Relaxed crystal structures

CuPtAsS2 (Cmc21), relaxed in r2SCAN+rVV10:
{"group": "Cmc2_1", "cell": {"a": 3.752, "b": 15.766, "c": 5.852}, "sites": [["Cu", "4a", 0, 0.0516, 0], ["Pt", "4a", 0, 0.3237, -0.0129], ["As", "4a", 0, 0.2674, 0.5966], ["S", "4a", 0, 0.0821, 0.3752], ["S", "4a", 0, 0.3835, 0.3659]]}

Na3Cu4S4 (P2/m), relaxed in r2SCAN+rVV10:
{"group": "P2/m", "cell": {"a": 7.246, "b": 3.688, "c": 7.116, "beta": 93.63}, "sites": [["Na", "1e", 0.5, 0.5, 0], ["Na", "1c", 0, 0, 0.5], ["Na", "1h", 0.5, 0.5, 0.5], ["Cu", "2m", 0.1673, 0, 0.9256], ["Cu", "2n", 0.1121, 0.5, 0.173], ["S", "2m", 0.2944, 0, 0.2319], ["S", "2n", 0.1888, 0.5, 0.7454]]}

Na3Cu4S4 (P2/m), relaxed in PBEsol:
{"group": "P2/m", "cell": {"a": 7.269, "b": 3.661, "c": 7.183, "beta": 94.02}, "sites": [["Na", "1e", 0.5, 0.5, 0], ["Na", "1c", 0, 0, 0.5], ["Na", "1h", 0.5, 0.5, 0.5], ["Cu", "2m", 0.1642, 0, 0.9248], ["Cu", "2n", 0.1065, 0.5, 0.171], ["S", "2m", 0.2879, 0, 0.2287], ["S", "2n", 0.1909, 0.5, 0.7468]]}

K3Cu4S4 (P2/m), relaxed in r2SCAN+rVV10:
{"group": "P2/m", "cell": {"a": 7.978, "b": 3.774, "c": 7.702, "beta": 93.93}, "sites": [["K", "1e", 0.5, 0.5, 0], ["K", "1c", 0, 0, 0.5], ["K", "1h", 0.5, 0.5, 0.5], ["Cu", "2m", 0.1566, 0, 0.9434], ["Cu", "2n", 0.1208, 0.5, 0.1648], ["S", "2m", 0.2777, 0, 0.2268], ["S", "2n", 0.161, 0.5, 0.7833]]}

Li3Cu4S4 (P2/m), relaxed in r2SCAN+rVV10:
{"group": "P2/m", "cell": {"a": 6.741, "b": 3.628, "c": 6.686, "beta": 96.18}, "sites": [["Li", "1e", 0.5, 0.5, 0], ["Li", "1c", 0, 0, 0.5], ["Li", "1h", 0.5, 0.5, 0.5], ["Cu", "2m", 0.1736, 0, 0.9161], ["Cu", "2n", 0.1131, 0.5, 0.1907], ["S", "2m", 0.3153, 0, 0.2416], ["S", "2n", 0.2046, 0.5, 0.7211]]}
